Relaxed structures from a DFT study of one Ru atom on free-standing monolayer 1H-TaS2 with one S vacancy in the upper face

They can include metastable forms and reference structures, such as a clean host or a free molecule. Learned potentials proposed many of the starting structures, and made any amorphous part.

A slab (RuS31Ta16, net moment 2 μB), relaxed in rev-vdW-DF2:
48
Lattice="13.3021 0 0 -6.6511 11.52 0 0 0 17" pbc="T T F"
Ru 11.855 0.835 6.427
S -1.604 2.937 7.329
S 1.7 2.911 7.322
S -4.939 8.595 7.308
S 4.98 8.592 7.322
S 3.305 11.44 7.329
S -3.262 11.5 7.308
S 6.672 0.009 7.39
S 5.031 2.88 7.352
S 8.328 2.872 7.355
S 0.048 5.746 7.366
S 3.37 5.734 7.41
S 6.673 5.723 7.352
S 9.979 5.737 7.39
S -1.648 8.631 7.379
S 1.699 8.606 7.366
S -6.626 11.505 7.904
Ta 4.989 1.001 8.93
Ta 8.384 0.981 8.933
Ta 1.906 1.063 8.891
Ta 0.039 3.829 8.941
Ta 3.375 3.779 8.943
Ta 6.679 3.824 8.937
Ta 9.994 3.768 8.933
Ta -1.623 6.677 8.925
Ta 1.683 6.708 8.945
Ta 5.066 6.708 8.943
Ta 8.278 6.699 8.93
Ta 6.683 9.338 8.891
Ta -3.324 9.599 8.919
Ta 0.057 9.587 8.925
Ta 3.354 9.571 8.941
Ta 11.382 1.108 9.036
S 1.668 2.844 10.53
S 5.035 2.866 10.519
S 8.334 2.868 10.518
S -3.308 5.742 10.468
S 0.036 5.741 10.509
S 3.368 5.736 10.48
S 6.686 5.726 10.519
S -4.948 8.639 10.511
S -1.649 8.632 10.466
S 1.697 8.618 10.509
S 5.022 8.653 10.53
S -3.304 11.485 10.511
S 0.024 11.514 10.468
S -1.59 2.898 10.573
S 3.346 11.448 10.573

A slab (RuS31Ta16, net moment 3 μB), relaxed in rev-vdW-DF2:
48
Lattice="13.3021 0 0 -6.6511 11.52 0 0 0 17" pbc="T T F"
S -4.914 8.568 6.709
S 4.856 8.572 6.711
S 4.963 2.86 6.842
S 8.274 2.864 6.836
S 6.619 5.705 6.786
S -3.397 11.479 6.838
S 3.325 11.479 6.836
S -1.651 2.91 6.883
S 1.582 2.902 6.89
S -0.032 5.699 6.89
S 3.275 5.722 6.861
S 9.966 5.722 6.855
S -1.687 8.609 6.851
S 1.627 8.619 6.861
S -0.028 11.509 6.866
Ta 6.629 9.13 8.201
Ta 4.94 0.954 8.412
Ta 8.296 0.969 8.411
Ta 3.336 3.808 8.421
Ta 9.898 3.816 8.419
Ta 6.619 3.854 8.401
Ta 4.987 6.644 8.379
Ta 8.257 6.636 8.378
Ta -1.672 6.693 8.432
Ta 1.61 6.692 8.432
Ta -3.331 9.58 8.399
Ta -0.044 9.567 8.424
Ta 3.284 9.58 8.402
Ta 1.926 1.164 8.487
Ta 11.307 1.173 8.474
Ta -0.033 3.898 8.561
S 6.609 11.357 8.818
S 4.966 8.594 9.931
S 8.279 8.593 9.927
S 4.999 2.859 9.977
S 8.238 2.864 9.981
S 6.619 5.729 9.985
S 3.315 5.762 9.963
S 9.925 5.762 9.967
S -1.714 8.632 9.985
S 1.652 8.64 9.977
S -3.332 11.463 10.048
S -0.028 11.512 9.958
S 3.265 11.468 10.042
S -0.032 5.798 10.058
S 1.73 3.009 10.192
S 11.498 3.011 10.187
Ru -0.039 1.501 10.291

A slab (RuS31Ta16, net moment 2 μB), relaxed in rev-vdW-DF2:
48
Lattice="13.3021 0 0 -6.6511 11.52 0 0 0 17" pbc="T T F"
S -1.544 3.199 6.461
S 8.24 2.946 6.638
S 3.15 11.312 6.557
S 4.901 2.896 6.817
S -3.36 5.867 6.8
S -0.072 11.473 6.766
S 1.588 2.711 6.935
S 0.022 5.846 6.87
S 3.327 5.765 6.874
S 6.598 5.843 6.86
S 1.682 8.627 6.945
S -1.718 8.663 6.955
S 5.112 8.739 7.019
S -3.485 11.506 7.022
S -5.07 8.781 7.093
Ta 11.21 1.278 7.639
Ta 8.277 1.054 8.208
Ta 9.903 3.831 8.226
Ta 6.659 3.837 8.307
Ta 5.033 0.971 8.367
Ta 3.264 3.847 8.418
Ta 0.026 3.872 8.357
Ta -1.686 6.694 8.445
Ta -0.003 9.643 8.448
Ta 8.314 6.649 8.453
Ta 1.685 6.679 8.48
Ta 4.947 6.74 8.471
Ta 3.358 9.589 8.518
Ta -3.322 9.608 8.596
Ta 1.704 0.955 8.751
Ta 6.602 9.505 8.835
Ru 12.064 0.176 9.598
S 11.629 2.746 9.711
S 8.311 2.89 9.836
S 9.807 0.038 9.901
S 6.721 0.076 9.919
S 4.997 2.908 9.906
S 9.983 5.636 9.948
S -0.013 5.718 9.997
S 3.338 5.704 10.032
S 6.624 5.693 9.964
S -1.599 8.588 10.044
S 1.644 8.629 10.015
S 3.555 0.06 10.108
S 1.637 2.938 10.092
S 8.388 8.44 10.167
S 4.898 8.504 10.21
S -5.928 11.283 10.539

A slab (RuS31Ta16, net moment 2 μB), relaxed in rev-vdW-DF2:
48
Lattice="13.3021 0 0 -6.6511 11.52 0 0 0 17" pbc="T T F"
S -0.003 5.949 6.756
S -3.193 11.439 6.834
S 3.188 11.442 6.836
S 6.649 -0.001 6.902
S 1.58 2.722 6.91
S 11.723 2.72 6.911
S 4.981 2.884 6.892
S 8.314 2.892 6.903
S 3.323 5.715 6.861
S 9.968 5.711 6.871
S 6.65 5.767 6.892
S -1.657 8.675 6.863
S 1.652 8.675 6.857
S 5.023 8.705 6.906
S 8.278 8.7 6.901
Ta 3.29 3.774 8.449
Ta 0 4.313 8.411
Ta 4.953 6.724 8.425
Ta 8.332 6.742 8.427
Ta -1.754 6.785 8.424
Ta 1.749 6.794 8.421
Ta 5.098 1.03 8.517
Ta 8.203 1.03 8.517
Ru 0.001 1.862 8.484
Ta 6.631 3.824 8.458
Ta 10.015 3.765 8.453
Ta -3.315 9.505 8.484
Ta 3.305 9.505 8.481
Ta 0 9.605 8.461
Ta 6.646 9.639 8.509
Ta 2.211 0.785 8.583
Ta 11.092 0.787 8.583
S 0 0.012 9.987
S -1.59 2.866 10.036
S 1.598 2.87 10.033
S 3.323 5.735 10.001
S 9.971 5.732 9.997
S 6.649 5.789 9.978
S -1.644 8.625 10.045
S 1.64 8.625 10.047
S 5.016 8.628 10.036
S 8.285 8.628 10.043
S 4.978 2.929 10.064
S 8.316 2.934 10.056
S -0.001 5.944 10.072
S -0.003 11.479 10.086
S -3.115 11.387 10.244
S 3.111 11.39 10.24
